Relaxed structures from a DFT study of B at the (11-23)[1-100] symmetric tilt grain boundary in hcp Ru

They can include metastable forms and reference structures, such as a clean host or a free molecule. Learned potentials proposed many of the starting structures, and made any amorphous part.

A slab (Ru155, net moment 0.8 μB), relaxed in r2SCAN with the first 21 atoms held:
155
Lattice="7.0255 -5.8839 0 7.0255 5.8839 0 0 0 37.92" pbc="T T F"
Ru 7.971 -4.627 17.519
Ru 5.629 1.257 17.519
Ru 10.313 1.257 17.519
Ru 7.131 -2.144 17.993
Ru 4.789 3.74 17.993
Ru 9.473 3.74 17.993
Ru 3.472 0.247 18.628
Ru 8.156 0.247 18.628
Ru 12.84 0.247 18.628
Ru 4.682 -3.158 19.201
Ru 9.366 -3.158 19.201
Ru 7.024 2.726 19.201
Ru 1.205 0.25 19.782
Ru 5.889 0.25 19.782
Ru 10.573 0.25 19.782
Ru 6.915 -2.14 20.409
Ru 4.573 3.744 20.409
Ru 9.257 3.744 20.409
Ru 6.074 -4.626 20.891
Ru 3.732 1.258 20.891
Ru 8.415 1.258 20.891
Ru 7.197 -2.757 6.491
Ru 4.855 3.127 6.491
Ru 9.539 3.127 6.491
Ru 3.278 -0.302 6.943
Ru 7.962 -0.302 6.943
Ru 12.645 -0.302 6.943
Ru 4.871 -3.678 7.36
Ru 9.555 -3.678 7.36
Ru 7.213 2.206 7.36
Ru 5.604 -1.213 7.781
Ru 10.288 -1.213 7.781
Ru 7.946 4.671 7.781
Ru 7.22 -4.616 8.257
Ru 4.878 1.268 8.257
Ru 9.561 1.268 8.257
Ru 3.307 -2.156 8.791
Ru 7.99 -2.156 8.791
Ru 5.649 3.727 8.791
Ru 2.5 0.327 9.254
Ru 7.184 0.327 9.254
Ru 11.867 0.327 9.254
Ru 5.635 -3.075 9.743
Ru 10.319 -3.075 9.743
Ru 7.977 2.809 9.743
Ru 4.867 -0.603 10.242
Ru 9.55 -0.603 10.242
Ru 7.209 5.281 10.242
Ru 7.973 -4.014 10.745
Ru 5.631 1.87 10.745
Ru 10.315 1.87 10.745
Ru 2.511 -1.544 11.229
Ru 7.195 -1.544 11.229
Ru 11.878 -1.544 11.229
Ru 3.299 0.928 11.701
Ru 7.982 0.928 11.701
Ru 12.666 0.928 11.701
Ru 4.856 -2.476 12.199
Ru 9.539 -2.476 12.199
Ru 7.197 3.408 12.199
Ru 0.956 0.013 12.697
Ru 5.64 0.013 12.697
Ru 10.324 0.012 12.697
Ru 7.192 -3.4 13.188
Ru 4.85 2.484 13.188
Ru 9.534 2.484 13.188
Ru 3.294 -0.925 13.672
Ru 7.978 -0.925 13.672
Ru 12.661 -0.926 13.672
Ru 2.52 1.545 14.162
Ru 7.204 1.546 14.162
Ru 11.887 1.545 14.162
Ru 5.639 -1.873 14.659
Ru 10.322 -1.873 14.659
Ru 7.981 4.011 14.659
Ru 7.189 -5.273 15.127
Ru 4.847 0.611 15.127
Ru 9.531 0.611 15.127
Ru 7.988 -2.779 15.607
Ru 5.646 3.105 15.607
Ru 10.33 3.105 15.607
Ru 2.513 -0.327 16.122
Ru 7.196 -0.327 16.122
Ru 11.88 -0.327 16.122
Ru 5.647 -3.752 16.642
Ru 3.306 2.131 16.642
Ru 7.989 2.132 16.642
Ru 4.848 -1.286 17.17
Ru 9.532 -1.285 17.17
Ru 7.19 4.598 17.17
Ru 4.513 -1.283 21.235
Ru 9.198 -1.284 21.238
Ru 6.855 4.6 21.234
Ru 8.397 -3.749 21.763
Ru 6.055 2.134 21.766
Ru 10.739 2.133 21.764
Ru 2.163 -0.324 22.285
Ru 6.85 -0.325 22.286
Ru 11.533 -0.327 22.284
Ru 6.06 -2.782 22.801
Ru 3.72 3.104 22.799
Ru 8.4 3.104 22.797
Ru 6.856 -5.269 23.283
Ru 4.516 0.609 23.286
Ru 9.198 0.609 23.282
Ru 3.723 -1.867 23.745
Ru 8.409 -1.87 23.747
Ru 6.065 4.018 23.746
Ru 2.161 1.549 24.238
Ru 6.844 1.552 24.239
Ru 11.527 1.555 24.236
Ru 1.382 -0.916 24.729
Ru 6.069 -0.914 24.736
Ru 10.754 -0.916 24.729
Ru 6.851 -3.387 25.222
Ru 4.511 2.48 25.226
Ru 9.195 2.489 25.217
Ru 3.724 0.002 25.721
Ru 8.406 0.007 25.717
Ru 13.09 0.005 25.721
Ru 4.512 -2.479 26.202
Ru 9.192 -2.477 26.204
Ru 6.848 3.409 26.21
Ru 1.386 0.932 26.685
Ru 6.066 0.933 26.7
Ru 10.749 0.934 26.681
Ru 2.153 -1.542 27.177
Ru 6.845 -1.528 27.193
Ru 11.526 -1.526 27.175
Ru 6.08 -3.988 27.691
Ru 3.738 1.879 27.672
Ru 8.405 1.872 27.667
Ru 4.513 -0.601 28.193
Ru 9.194 -0.605 28.165
Ru 6.849 5.294 28.165
Ru 3.706 -3.073 28.628
Ru 8.398 -3.081 28.661
Ru 6.061 2.808 28.657
Ru 2.18 0.333 29.116
Ru 11.548 0.323 29.127
Ru 6.819 0.34 29.178
Ru 6.102 -2.142 29.667
Ru 10.754 -2.129 29.667
Ru 8.442 3.743 29.664
Ru 6.815 -4.614 30.144
Ru 4.492 1.283 30.065
Ru 9.173 1.263 30.116
Ru 3.691 -1.249 30.541
Ru 8.463 -1.21 30.503
Ru 6.079 4.679 30.541
Ru 4.475 -3.685 30.934
Ru 9.175 -3.721 30.977
Ru 6.869 2.196 30.955
Ru 1.389 -0.257 31.424
Ru 10.764 -0.273 31.433
